Relaxed structures from a DFT study of a free-standing (011) film of 7 cation layers cut from non-polar orthorhombic (Pbcn) Hf0.5Zr0.5O2; indexed on a 4.9 × 5.7 × 5.2 Å cell, Hf and Zr in alternate planes, bare

They can include metastable forms, forms that only their symmetry keeps from distorting, and reference structures, such as a clean host or a free molecule. Many lattices were held, and may come from another functional. Learned potentials proposed many of the starting structures, and made any amorphous part.

A film (7 Hf, 28 O and 7 Zr atoms), relaxed in r2SCAN+rVV10:
42
Lattice="4.9491 0 0 0 7.7174 0 0 0 27" pbc="T T F"
O 0.607 7.42 6.992
O 3.664 2.758 7.55
O 1.356 4.347 7.826
Hf 4.713 1.207 8.049
Zr 0.066 5.802 7.977
O 3.507 7.356 8.434
O 1.397 1.596 9.111
Hf 2.515 3.397 9.096
O 3.83 4.88 9.526
O 0.981 6.416 9.717
Zr 2.466 0.052 10.083
O 3.81 1.781 10.089
O 1.226 3.687 10.891
Hf 4.946 5.398 11.264
O 3.636 6.953 11.548
O 1.431 0.693 11.799
Zr 0.07 2.184 11.775
O 3.858 3.946 12.192
O 1.354 5.81 12.746
O 3.846 1.364 13.338
Hf 2.531 7.555 13.345
O 1.081 2.735 13.633
Zr 2.41 4.246 13.6
O 3.583 6.026 14.191
O 1.102 0.162 14.75
Hf 4.874 1.892 15.177
O 3.542 3.416 15.174
O 1.331 4.867 15.424
Zr 4.948 6.404 15.674
O 3.735 0.427 16.056
O 1.137 2.309 16.82
Hf 2.461 3.974 16.865
O 3.884 5.411 17.243
O 1.079 6.939 17.468
Zr 2.45 0.673 17.893
O 3.547 2.514 17.854
O 1.389 4.469 18.483
Hf 4.838 5.972 18.916
Zr 0.207 2.886 18.98
O 3.656 7.511 19.169
O 1.344 1.381 19.436
O 4.33 4.406 20.008
